Relaxed crystal structures

Ba2CaF6 (P-3m1), relaxed in r2SCAN:
{"group": "P-3m1", "cell": {"a": 4.232, "c": 10.253}, "sites": [["Ca", "1a", 0, 0, 0], ["Ba", "2d", "1/3", "2/3", 0.3194], ["F", "2c", 0, 0, 0.223], ["F", "2d", "1/3", "2/3", 0.0617], ["F", "2d", "1/3", "2/3", 0.5861]]}

CaPb2F6 (I4/mmm), relaxed in r2SCAN:
{"group": "I4/mmm", "cell": {"a": 4.049, "c": 17.552}, "sites": [["Ca", "2a", 0, 0, 0], ["Pb", "4e", 0, 0, 0.3375], ["F", "8g", 0, 0.5, 0.0754], ["F", "4d", 0, 0.5, 0.25]]}

CaPb2F6 (Immm), relaxed in r2SCAN:
{"group": "Immm", "cell": {"a": 4.081, "b": 12.2, "c": 5.777}, "sites": [["Ca", "2a", 0, 0, 0], ["Pb", "4g", 0, 0.3367, 0], ["F", "4j", 0.5, 0, 0.2324], ["F", "8l", 0, 0.1565, 0.2405]]}

Tl2CaF4 (I4/mmm), relaxed in r2SCAN:
{"group": "I4/mmm", "cell": {"a": 3.955, "c": 17.131}, "sites": [["Ca", "2a", 0, 0, 0], ["Tl", "4e", 0, 0, 0.3342], ["F", "8g", 0, 0.5, 0.078]]}

Ba2CaF6 (P-62m), relaxed in r2SCAN:
{"group": "P-62m", "cell": {"a": 6.635, "c": 3.685}, "sites": [["Ca", "1a", 0, 0, 0], ["Ba", "2d", "1/3", "2/3", 0.5], ["F", "3f", 0.6053, 0, 0], ["F", "3g", 0.2355, 0, 0.5]]}

Cs3CaF5 (Immm), relaxed in r2SCAN:
{"group": "Immm", "cell": {"a": 4.442, "b": 6.698, "c": 13.919}, "sites": [["Ca", "2a", 0, 0, 0], ["F", "2b", 0.5, 0, 0], ["Cs", "2c", 0.5, 0.5, 0], ["Cs", "4j", 0.5, 0, 0.2168], ["F", "8l", 0, 0.234, 0.117]]}

CaPb2F6 (Immm), relaxed in PBEsol:
{"group": "Immm", "cell": {"a": 4.068, "b": 12.149, "c": 5.757}, "sites": [["Ca", "2a", 0, 0, 0], ["Pb", "4g", 0, 0.3366, 0], ["F", "4j", 0.5, 0, 0.2321], ["F", "8l", 0, 0.1568, 0.2404]]}

CaPb2F6 (P-3m1), relaxed in r2SCAN:
{"group": "P-3m1", "cell": {"a": 4.082, "c": 10.006}, "sites": [["Ca", "1a", 0, 0, 0], ["Pb", "2d", "1/3", "2/3", 0.323], ["F", "2c", 0, 0, 0.2301], ["F", "2d", "1/3", "2/3", 0.0697], ["F", "2d", "1/3", "2/3", 0.5871]]}

Ba2CaF6 (I4/mmm), relaxed in r2SCAN:
{"group": "I4/mmm", "cell": {"a": 4.168, "c": 18.233}, "sites": [["Ca", "2a", 0, 0, 0], ["Ba", "4e", 0, 0, 0.3391], ["F", "8g", 0, 0.5, 0.0723], ["F", "4d", 0, 0.5, 0.25]]}
